Relaxed structures: Fm-3m LiCl(100) on Fd-3m Ge(100)

5 cells of LiCl(100) on 4 of Ge(100), with [031] along [011]; the film is strained by −0.4% and −0.4% in the plane and +0.5% along its normal. The learned potential PET-MAD placed the film on the substrate, for up to three pairs of terminations. DFT then relaxed up to 6 Å on each side of the interface, with the rest of the substrate held and the rest of the film rigid, and the same atoms of each slab alone.

The strained slab of Fm-3m LiCl(100) alone (40 Cl and 40 Li atoms), relaxed in r2SCAN+rVV10:
80
Lattice="8.0016 0 0 0 8.0016 0 0 0 32" pbc="T T F"
Cl 0.141 0.41 7.031
Cl 3.34 2.006 7.029
Cl 6.539 3.609 7.031
Cl 1.739 5.209 7.032
Cl 4.945 6.809 7.029
Li 5.74 1.211 7.215
Li 0.944 2.812 7.218
Li 4.141 4.41 7.216
Li 7.342 6.011 7.217
Li 2.54 7.606 7.215
Li 0.142 0.411 9.56
Cl 5.742 1.21 9.642
Li 3.344 2.011 9.566
Cl 0.941 2.81 9.643
Li 6.545 3.612 9.564
Cl 4.142 4.409 9.643
Li 1.743 5.211 9.58
Cl 7.343 6.011 9.643
Li 4.943 6.812 9.564
Cl 2.542 7.611 9.642
Cl 0.141 0.411 12.169
Li 5.742 1.211 12.169
Cl 3.341 2.011 12.169
Li 0.941 2.811 12.169
Cl 6.542 3.611 12.169
Li 4.141 4.412 12.169
Cl 1.741 5.212 12.169
Li 7.342 6.012 12.169
Cl 4.942 6.812 12.169
Li 2.541 7.612 12.169
Li 0.141 0.411 14.723
Cl 5.742 1.211 14.723
Li 3.341 2.011 14.723
Cl 0.941 2.811 14.723
Li 6.542 3.611 14.723
Cl 4.141 4.412 14.723
Li 1.741 5.212 14.723
Cl 7.342 6.012 14.723
Li 4.942 6.812 14.723
Cl 2.541 7.612 14.723
Cl 0.141 0.411 17.278
Li 5.742 1.211 17.278
Cl 3.341 2.011 17.278
Li 0.941 2.811 17.278
Cl 6.542 3.611 17.278
Li 4.141 4.412 17.278
Cl 1.741 5.212 17.278
Li 7.342 6.012 17.278
Cl 4.942 6.812 17.278
Li 2.541 7.612 17.278
Li 0.141 0.411 19.832
Cl 5.742 1.211 19.832
Li 3.341 2.011 19.832
Cl 0.941 2.811 19.832
Li 6.542 3.611 19.832
Cl 4.141 4.412 19.832
Li 1.741 5.212 19.832
Cl 7.342 6.012 19.832
Li 4.942 6.812 19.832
Cl 2.541 7.612 19.832
Cl 0.14 0.409 22.358
Li 5.751 1.216 22.424
Cl 3.34 2.009 22.358
Li 0.95 2.816 22.424
Cl 6.541 3.609 22.358
Li 4.151 4.416 22.424
Cl 1.74 5.21 22.358
Li 7.352 6.017 22.424
Cl 4.941 6.81 22.358
Li 2.551 7.617 22.424
Li 0.145 0.412 24.794
Li 3.345 2.013 24.794
Li 6.546 3.613 24.794
Li 1.745 5.213 24.794
Li 4.946 6.814 24.794
Cl 5.744 1.209 24.971
Cl 0.943 2.81 24.971
Cl 4.143 4.41 24.971
Cl 7.344 6.01 24.971
Cl 2.543 7.611 24.971
